Relaxed surfaces of ZrCoGa2 (I4mm)

Miller indices refer to the conventional cell with roughly a = 12.3 Å, c = 8.2 Å. A slab's termination, or an adsorbate's site, needn't be the most stable one. Unless it was free, the lattice is the bulk crystal's, which may come from another functional.

A (110) slab with H added as an adsorbate (10 Co, 20 Ga, 1 H and 10 Zr atoms, net moment 0.9 μB), relaxed in r2SCAN with the first 24 atoms held:
41
Lattice="8.0846 0 0 4.0423 8.6547 0 0 0 23.8068" pbc="T T F"
Ga 1.201 1.955 6.232
Ga 9.502 6.738 6.401
Co 9.451 4.283 6.699
Ga 7.258 3.385 7.344
Ga 3.451 5.338 7.299
Zr 11.586 8.573 7.284
Co 8.686 8.532 7.905
Zr 3.398 2.42 8.158
Zr 7.458 6.179 8.213
Ga 6.178 8.634 8.27
Co 8.651 1.905 8.695
Ga 5.367 4.362 8.687
Co 4.652 6.784 8.751
Ga 6.08 1.547 9.004
Ga 9.469 4.288 9.026
Ga 10.193 7.106 9.205
Zr 0.234 0.054 10.647
Zr 4.189 0.035 10.651
Ga 2.142 2.235 10.654
Co 4.651 2.784 10.656
Zr 7.312 3.525 10.652
Zr 3.555 5.175 10.658
Co 8.621 5.889 10.659
Ga 6.176 6.481 10.664
Ga 10.185 7.103 12.096
Ga 6.081 1.551 12.31
Ga 9.458 4.287 12.289
Co 8.65 1.891 12.618
Ga 5.373 4.355 12.633
Co 4.645 6.782 12.555
Ga 6.183 8.632 12.994
Zr 7.459 6.174 13.106
Zr 3.399 2.413 13.16
Co 8.687 8.547 13.424
Ga 7.283 3.384 13.97
Ga 3.455 5.34 14.003
Zr 11.593 8.576 14.021
Co 9.472 4.266 14.633
Ga 9.515 6.717 14.898
Ga 1.282 1.949 15.058
H 0.436 0.681 15.731

A (110) slab with H added as an adsorbate (10 Co, 20 Ga, 1 H and 10 Zr atoms, net moment 0.3 μB), relaxed in r2SCAN with the first 24 atoms held:
41
Lattice="8.0846 0 0 4.0423 8.6547 0 0 0 23.8068" pbc="T T F"
Ga 1.201 1.955 6.232
Ga 9.502 6.738 6.401
Co 9.451 4.283 6.699
Ga 7.258 3.385 7.344
Ga 3.451 5.338 7.299
Zr 11.586 8.573 7.284
Co 8.686 8.532 7.905
Zr 3.398 2.42 8.158
Zr 7.458 6.179 8.213
Ga 6.178 8.634 8.27
Co 8.651 1.905 8.695
Ga 5.367 4.362 8.687
Co 4.652 6.784 8.751
Ga 6.08 1.547 9.004
Ga 9.469 4.288 9.026
Ga 10.193 7.106 9.205
Zr 0.234 0.054 10.647
Zr 4.189 0.035 10.651
Ga 2.142 2.235 10.654
Co 4.651 2.784 10.656
Zr 7.312 3.525 10.652
Zr 3.555 5.175 10.658
Co 8.621 5.889 10.659
Ga 6.176 6.481 10.664
Ga 10.188 7.155 12.106
Ga 6.122 1.476 12.22
Ga 9.472 4.266 12.289
Ga 5.37 4.353 12.626
Co 4.652 6.78 12.579
Co 8.664 1.877 12.659
Ga 6.188 8.612 13.008
Zr 7.477 6.189 13.086
Zr 3.443 2.364 13.176
Co 8.735 8.569 13.519
Ga 7.3 3.429 13.914
Ga 3.471 5.316 14.016
Zr 11.614 8.57 14.047
H 4.451 1.077 14.527
Co 9.471 4.294 14.612
Ga 9.506 6.704 14.892
Ga 1.166 1.988 15.13

A (110) slab with N added as an adsorbate (10 Co, 20 Ga, 1 N and 10 Zr atoms, net moment 0.6 μB), relaxed in r2SCAN with the first 24 atoms held:
41
Lattice="8.0846 0 0 4.0423 8.6547 0 0 0 23.8068" pbc="T T F"
Ga 1.201 1.955 6.232
Ga 9.502 6.738 6.401
Co 9.451 4.283 6.699
Ga 7.258 3.385 7.344
Ga 3.451 5.338 7.299
Zr 11.586 8.573 7.284
Co 8.686 8.532 7.905
Zr 3.398 2.42 8.158
Zr 7.458 6.179 8.213
Ga 6.178 8.634 8.27
Co 8.651 1.905 8.695
Ga 5.367 4.362 8.687
Co 4.652 6.784 8.751
Ga 6.08 1.547 9.004
Ga 9.469 4.288 9.026
Ga 10.193 7.106 9.205
Zr 0.234 0.054 10.647
Zr 4.189 0.035 10.651
Ga 2.142 2.235 10.654
Co 4.651 2.784 10.656
Zr 7.312 3.525 10.652
Zr 3.555 5.175 10.658
Co 8.621 5.889 10.659
Ga 6.176 6.481 10.664
Ga 6.151 1.475 12.038
Ga 10.216 7.163 12.133
Ga 9.499 4.253 12.272
Co 8.621 1.92 12.565
Ga 5.413 4.426 12.559
Co 4.621 6.84 12.552
Ga 2.09 0.004 13.138
Zr 7.478 6.175 13.073
Zr 3.646 2.367 13.26
Co 8.625 8.438 13.556
N 5.473 1.414 13.98
Ga 7.318 3.406 13.958
Ga 3.504 5.325 13.983
Zr 7.266 0.242 14.205
Co 9.552 4.178 14.592
Ga 9.565 6.615 14.884
Ga 1.299 1.865 15.057

A (110) slab with N added as an adsorbate (10 Co, 20 Ga, 1 N and 10 Zr atoms, net moment 0.8 μB), relaxed in r2SCAN with the first 24 atoms held:
41
Lattice="8.0846 0 0 4.0423 8.6547 0 0 0 23.8068" pbc="T T F"
Ga 1.201 1.955 6.232
Ga 9.502 6.738 6.401
Co 9.451 4.283 6.699
Ga 7.258 3.385 7.344
Ga 3.451 5.338 7.299
Zr 11.586 8.573 7.284
Co 8.686 8.532 7.905
Zr 3.398 2.42 8.158
Zr 7.458 6.179 8.213
Ga 6.178 8.634 8.27
Co 8.651 1.905 8.695
Ga 5.367 4.362 8.687
Co 4.652 6.784 8.751
Ga 6.08 1.547 9.004
Ga 9.469 4.288 9.026
Ga 10.193 7.106 9.205
Zr 0.234 0.054 10.647
Zr 4.189 0.035 10.651
Ga 2.142 2.235 10.654
Co 4.651 2.784 10.656
Zr 7.312 3.525 10.652
Zr 3.555 5.175 10.658
Co 8.621 5.889 10.659
Ga 6.176 6.481 10.664
Ga 10.208 7.184 12.054
Ga 6.107 1.459 12.235
Ga 9.478 4.273 12.251
Ga 5.379 4.335 12.612
Co 4.609 6.749 12.6
Co 8.711 1.946 12.653
Ga 6.164 8.584 13.044
Zr 3.409 2.384 13.127
Zr 7.488 6.134 13.071
Co 8.728 8.461 13.662
Ga 7.26 3.332 13.922
Ga 3.423 5.224 13.953
Zr 11.527 8.568 14.162
Co 9.463 4.089 14.548
Ga 1.323 1.811 15.12
N 9.792 8.12 15.11
Ga 9.455 6.289 15.256

A (110) slab with N added as an adsorbate (10 Co, 20 Ga, 1 N and 10 Zr atoms, net moment 0.7 μB), relaxed in r2SCAN with the first 24 atoms held:
41
Lattice="8.0846 0 0 4.0423 8.6547 0 0 0 23.8068" pbc="T T F"
Ga 1.201 1.955 6.232
Ga 9.502 6.738 6.401
Co 9.451 4.283 6.699
Ga 7.258 3.385 7.344
Ga 3.451 5.338 7.299
Zr 11.586 8.573 7.284
Co 8.686 8.532 7.905
Zr 3.398 2.42 8.158
Zr 7.458 6.179 8.213
Ga 6.178 8.634 8.27
Co 8.651 1.905 8.695
Ga 5.367 4.362 8.687
Co 4.652 6.784 8.751
Ga 6.08 1.547 9.004
Ga 9.469 4.288 9.026
Ga 10.193 7.106 9.205
Zr 0.234 0.054 10.647
Zr 4.189 0.035 10.651
Ga 2.142 2.235 10.654
Co 4.651 2.784 10.656
Zr 7.312 3.525 10.652
Zr 3.555 5.175 10.658
Co 8.621 5.889 10.659
Ga 6.176 6.481 10.664
Ga 10.222 7.161 12.096
Ga 6.094 1.59 12.333
Ga 9.483 4.282 12.339
Co 8.648 1.95 12.574
Co 4.63 6.797 12.552
Ga 5.315 4.364 12.671
Ga 6.272 8.485 12.936
Zr 7.547 6.131 13.085
Zr 3.304 2.356 13.216
Co 8.699 8.603 13.29
Ga 7.261 3.432 13.939
Ga 3.35 5.43 14.008
Zr 11.777 8.653 14.021
N 1.456 1.152 14.164
Co 9.272 4.706 14.682
Ga 9.436 7.062 14.939
Ga 1.255 2.555 15.459

A (110) slab (10 Co, 20 Ga and 10 Zr atoms), relaxed in r2SCAN with the first 24 atoms held:
40
Lattice="8.0846 0 0 4.0423 8.6547 0 0 0 23.8068" pbc="T T F"
Ga 1.201 1.955 6.232
Ga 9.502 6.738 6.401
Co 9.451 4.283 6.699
Ga 7.258 3.385 7.344
Ga 3.451 5.338 7.299
Zr 11.586 8.573 7.284
Co 8.686 8.532 7.905
Zr 3.398 2.42 8.158
Zr 7.458 6.179 8.213
Ga 6.178 8.634 8.27
Co 8.651 1.905 8.695
Ga 5.367 4.362 8.687
Co 4.652 6.784 8.751
Ga 6.08 1.547 9.004
Ga 9.469 4.288 9.026
Ga 10.193 7.106 9.205
Zr 0.234 0.054 10.647
Zr 4.189 0.035 10.651
Ga 2.142 2.235 10.654
Co 4.651 2.784 10.656
Zr 7.312 3.525 10.652
Zr 3.555 5.175 10.658
Co 8.621 5.889 10.659
Ga 6.176 6.481 10.664
Ga 10.192 7.117 12.11
Ga 6.09 1.543 12.293
Ga 9.464 4.274 12.296
Co 8.647 1.888 12.598
Ga 5.363 4.369 12.626
Co 4.65 6.778 12.562
Ga 6.179 8.626 13.019
Zr 7.469 6.173 13.112
Zr 3.412 2.403 13.151
Co 8.683 8.562 13.413
Ga 7.248 3.38 13.952
Ga 3.435 5.354 14.01
Zr 11.594 8.582 14.026
Co 9.42 4.352 14.624
Ga 9.494 6.788 14.922
Ga 1.181 2.022 15.062

A (110) slab (20 Co, 40 Ga and 20 Zr atoms), relaxed in r2SCAN:
80
Lattice="8.0846 0 0 4.0423 8.6547 0 0 0 32.4615" pbc="T T F"
Ga 1.229 1.954 7.463
Ga 9.499 6.715 7.633
Co 9.458 4.289 7.952
Zr 11.552 8.595 8.488
Ga 7.259 3.416 8.622
Ga 3.461 5.341 8.556
Co 8.678 8.543 9.121
Zr 3.405 2.443 9.412
Ga 6.162 8.649 9.355
Zr 7.463 6.203 9.469
Co 8.66 1.926 9.91
Ga 5.367 4.394 9.988
Co 4.652 6.827 9.988
Ga 6.094 1.546 10.274
Ga 9.463 4.301 10.263
Ga 10.197 7.151 10.453
Zr 0.302 0.049 11.841
Zr 4.084 0.039 11.758
Ga 2.125 2.284 11.902
Co 4.649 2.811 11.897
Co 8.648 5.877 11.922
Ga 6.163 6.427 11.912
Zr 7.365 3.506 11.958
Zr 3.48 5.194 11.96
Ga 6.116 1.371 13.29
Ga 10.161 7.279 13.273
Ga 9.46 4.286 13.686
Co 8.665 1.926 13.822
Ga 5.396 4.403 13.807
Co 4.61 6.78 13.794
Ga 2.134 0.001 14.113
Zr 3.475 2.416 14.335
Zr 7.515 6.229 14.335
Co 8.693 8.633 14.742
Ga 7.287 3.278 15.211
Ga 3.322 5.318 15.236
Zr 11.494 8.601 15.379
Co 9.367 4.215 16.119
Ga 1.36 1.762 16.171
Ga 5.412 6.767 16.17
Ga 5.403 1.762 16.291
Co 5.325 4.215 16.343
Ga 9.455 6.767 16.293
Zr 7.452 8.601 17.083
Ga 7.365 5.318 17.227
Ga 3.244 3.278 17.251
Co 4.65 8.634 17.721
Zr 7.518 2.417 18.127
Zr 3.473 6.23 18.129
Ga 6.176 0.002 18.35
Co 4.623 1.928 18.639
Ga 9.439 4.403 18.655
Co 8.654 6.78 18.669
Ga 5.418 4.286 18.777
Ga 2.074 1.371 19.173
Ga 6.119 7.279 19.19
Zr 3.323 3.507 20.505
Zr 7.522 5.193 20.502
Co 4.607 5.878 20.541
Zr 4.345 0.048 20.622
Ga 6.168 2.283 20.56
Co 8.691 2.81 20.566
Ga 10.205 6.426 20.552
Zr 0.042 0.038 20.704
Ga 6.156 7.15 22.01
Ga 2.053 1.545 22.188
Ga 5.421 4.3 22.2
Ga 9.41 4.394 22.474
Co 8.694 6.827 22.476
Co 4.619 1.925 22.551
Zr 3.421 6.202 22.994
Zr 7.449 2.443 23.051
Ga 10.205 8.648 23.107
Co 4.636 8.543 23.342
Ga 3.217 3.414 23.84
Ga 7.503 5.341 23.907
Zr 7.51 8.596 23.975
Co 5.414 4.292 24.511
Ga 5.457 6.717 24.831
Ga 5.272 1.956 24.999

A (110) slab (20 Co, 40 Ga and 20 Zr atoms), relaxed in r2SCAN:
80
Lattice="8.0846 0 0 4.0423 8.6547 0 0 0 32.4615" pbc="T T F"
Ga 9.534 6.964 7.613
Ga 5.428 1.894 7.76
Co 9.302 4.633 7.874
Zr 7.6 0.04 8.525
Ga 7.418 3.286 8.489
Ga 3.454 5.333 8.515
Co 4.643 0.028 9.057
Zr 7.501 6.156 9.44
Ga 6.201 8.613 9.449
Zr 3.327 2.443 9.528
Ga 5.401 4.337 9.921
Co 8.693 1.858 10.005
Co 4.64 6.799 9.951
Ga 9.44 4.261 10.204
Ga 6.122 1.465 10.45
Ga 10.182 7.197 10.431
Zr 0.312 0.012 11.873
Zr 4.054 0.004 11.851
Co 4.608 2.775 11.92
Zr 7.365 3.509 11.934
Zr 3.465 5.171 11.895
Co 8.654 5.869 11.876
Ga 6.157 6.389 11.878
Ga 2.092 2.277 11.969
Ga 6.119 1.382 13.319
Ga 10.167 7.239 13.272
Ga 9.452 4.292 13.678
Ga 5.374 4.392 13.788
Co 4.605 6.761 13.787
Co 8.645 1.929 13.851
Ga 6.154 8.651 14.151
Zr 7.497 6.22 14.32
Zr 3.458 2.419 14.366
Co 8.684 8.611 14.712
Ga 7.264 3.294 15.204
Ga 3.311 5.312 15.24
Zr 11.477 8.582 15.389
Co 9.348 4.204 16.115
Ga 1.349 1.746 16.182
Ga 5.397 6.749 16.174
Ga 5.391 1.746 16.281
Co 5.306 4.204 16.349
Ga 9.439 6.749 16.29
Zr 7.435 8.583 17.075
Ga 7.354 5.312 17.224
Ga 3.221 3.294 17.259
Co 4.641 8.611 17.751
Zr 7.501 2.42 18.097
Zr 3.454 6.22 18.143
Ga 10.196 8.652 18.313
Co 4.603 1.931 18.61
Ga 9.416 4.393 18.676
Co 8.647 6.762 18.677
Ga 5.41 4.293 18.786
Ga 2.077 1.382 19.144
Ga 6.125 7.239 19.191
Ga 6.134 2.276 20.494
Co 8.65 2.775 20.544
Zr 3.323 3.509 20.529
Zr 0.011 0.004 20.612
Zr 4.355 0.011 20.591
Zr 7.508 5.171 20.569
Co 4.612 5.869 20.587
Ga 10.2 6.387 20.585
Ga 2.08 1.465 22.013
Ga 6.139 7.197 22.032
Ga 5.398 4.26 22.26
Co 4.651 1.857 22.457
Ga 9.444 4.337 22.542
Co 8.683 6.798 22.512
Zr 7.37 2.443 22.934
Zr 3.459 6.156 23.024
Ga 10.244 8.613 23.014
Co 0.601 0.029 23.407
Zr 3.558 0.04 23.938
Ga 7.496 5.333 23.949
Ga 3.377 3.286 23.973
Co 5.259 4.634 24.591
Ga 1.386 1.895 24.702
Ga 5.492 6.965 24.85

A (100) slab (20 Co, 40 Ga and 20 Zr atoms, net moment 1.2 μB), relaxed in r2SCAN with the first 31 atoms held:
80
Lattice="8.0846 0 0 0 12.2396 0 0 0 25.8153" pbc="T T F"
Ga 5.401 4.309 10.492
Ga 5.401 7.931 10.492
Ga 6.17 1.627 10.569
Ga 6.17 10.613 10.569
Ga 7.342 6.12 10.771
Zr 0.007 0 12.195
Zr 4.366 0 12.195
Ga 2.079 1.981 12.195
Co 4.602 2.65 12.195
Zr 7.533 3.44 12.195
Ga 3.3 4.695 12.195
Co 1.298 6.12 12.195
Co 5.34 6.12 12.195
Ga 3.3 7.544 12.195
Zr 7.533 8.799 12.195
Co 4.602 9.589 12.195
Ga 2.079 10.258 12.195
Ga 7.342 6.12 13.62
Ga 6.17 1.627 13.822
Ga 6.17 10.613 13.822
Ga 5.401 4.309 13.899
Ga 5.401 7.931 13.899
Ga 1.359 4.417 14.006
Ga 1.359 7.823 14.006
Ga 2.079 0 14.177
Co 0.611 1.991 14.186
Co 0.611 10.249 14.186
Zr 3.389 2.46 14.656
Zr 3.389 9.779 14.656
Co 4.602 0 14.846
Zr 3.491 6.12 14.875
Ga 1.295 1.965 7.639
Ga 1.295 10.275 7.639
Ga 2.874 0 7.781
Ga 5.439 1.806 7.815
Ga 2.089 4.403 7.766
Ga 2.089 7.836 7.766
Ga 5.439 10.434 7.815
Co 4.603 4.19 8.136
Ga 6.177 6.12 8.09
Co 4.603 8.049 8.136
Zr 7.43 3.64 8.548
Zr 7.43 8.6 8.548
Co 0.575 6.12 8.613
Zr 7.584 0 8.76
Co 4.734 0 9.269
Zr 3.431 6.12 9.541
Zr 3.41 2.445 9.692
Zr 3.41 9.795 9.692
Co 0.595 2.031 10.199
Co 0.595 10.208 10.199
Ga 2.071 0 10.3
Ga 1.339 4.434 10.394
Ga 1.339 7.805 10.394
Zr 7.522 0 15.606
Co 0.577 6.12 15.71
Zr 7.479 3.662 15.846
Zr 7.479 8.577 15.846
Ga 6.162 6.12 16.256
Ga 5.456 1.793 16.436
Co 4.641 4.147 16.427
Co 4.641 8.093 16.427
Ga 5.456 10.447 16.436
Ga 1.382 1.791 16.579
Ga 1.382 10.449 16.579
Ga 2.157 4.535 16.776
Ga 2.157 7.704 16.776
Ga 3.256 0 16.935
Co 5.354 0 18.008
Zr 4.159 6.12 18.148
Co 1.016 0 18.195
Zr 3.519 2.609 18.197
Zr 0.245 6.12 18.164
Zr 3.519 9.631 18.197
Co 0.595 3.396 18.257
Co 0.595 8.843 18.257
Ga 7.185 1.515 18.422
Ga 7.185 10.725 18.422
Ga 6.199 4.11 18.488
Ga 6.199 8.13 18.488

A (101) slab (20 Co, 40 Ga and 20 Zr atoms, net moment 2 μB), relaxed in r2SCAN with the first 29 atoms held:
80
Lattice="9.5522 0 0 1.7106 9.3977 0 0 0 28.1174" pbc="T T F"
Ga 4.987 1.943 11.628
Ga 2.805 4.559 11.628
Ga 6.858 5.722 11.658
Ga 9.114 7.605 12.135
Co 5.082 4.241 12.575
Zr 2.437 2.034 12.929
Zr 9.828 4.997 12.965
Zr 6.676 8.775 12.965
Co 9.293 2.377 13.1
Co 4.002 8.718 13.1
Ga 7.403 0.787 13.227
Ga 2.1 7.143 13.227
Ga 7.308 3.879 13.624
Ga 5.125 6.495 13.624
Co 7.617 6.356 13.872
Ga 5.147 2.44 14.246
Ga 3.322 4.627 14.246
Ga 0.39 0.325 14.319
Ga 3.415 0.491 15.061
Ga 1.095 3.272 15.061
Zr 9.415 7.856 15.135
Co 5.907 0.41 15.332
Co 1.461 5.738 15.332
Zr 8.118 2.007 15.677
Ga 8.652 5.101 15.744
Zr 3.429 7.627 15.677
Ga 6.567 7.599 15.744
Co 3.372 2.813 15.948
Zr 5.871 4.899 15.882
Ga 8.71 5.415 7.644
Ga 6.888 7.599 7.644
Ga 4.015 3.35 7.774
Ga 6.696 3.428 8.144
Ga 4.572 5.974 8.144
Zr 1.594 1.33 8.577
Co 9.126 3.271 8.747
Co 4.852 8.393 8.747
Zr 5.164 0.975 8.869
Ga 8.168 1.077 8.883
Zr 1.884 4.906 8.869
Ga 2.523 7.843 8.883
Zr 9.35 7.802 9.124
Co 6.749 5.631 9.239
Co 3.109 2.594 10.046
Ga 5.005 4.176 10.156
Ga 8.998 5.258 10.26
Ga 6.784 7.911 10.26
Ga 2.948 0.276 10.834
Ga 0.8 2.851 10.834
Co 6.732 0.262 10.895
Co 1.463 6.576 10.895
Zr 7.575 2.861 11.012
Zr 4.171 6.94 11.012
Zr 0.018 0.015 11.422
Ga 1.583 1.321 16.683
Ga 5.583 2.312 16.952
Ga 3.274 5.079 16.952
Co 11.055 9.225 17.015
Ga 10.736 6.808 17.496
Ga 8.621 9.343 17.496
Co 7.515 3.805 17.638
Co 5.09 6.712 17.638
Zr 4.07 0.003 17.76
Zr 0.732 4.004 17.76
Zr 7.771 6.484 18.24
Ga 3.381 2.821 18.337
Ga 8.749 1.76 18.671
Ga 3.299 8.292 18.671
Co 1.48 1.235 19.027
Ga 5.641 4.707 19.09
Co 9.951 5.743 19.635
Zr 10.161 8.478 19.619
Co 7.432 8.762 19.635
Zr 6.121 2.009 19.726
Zr 3.072 5.662 19.726
Ga 8.247 4.028 20.066
Ga 5.44 7.393 20.066
Ga 3.476 1.033 20.436
Ga 1.639 3.235 20.436
Co 4.11 3.429 20.568
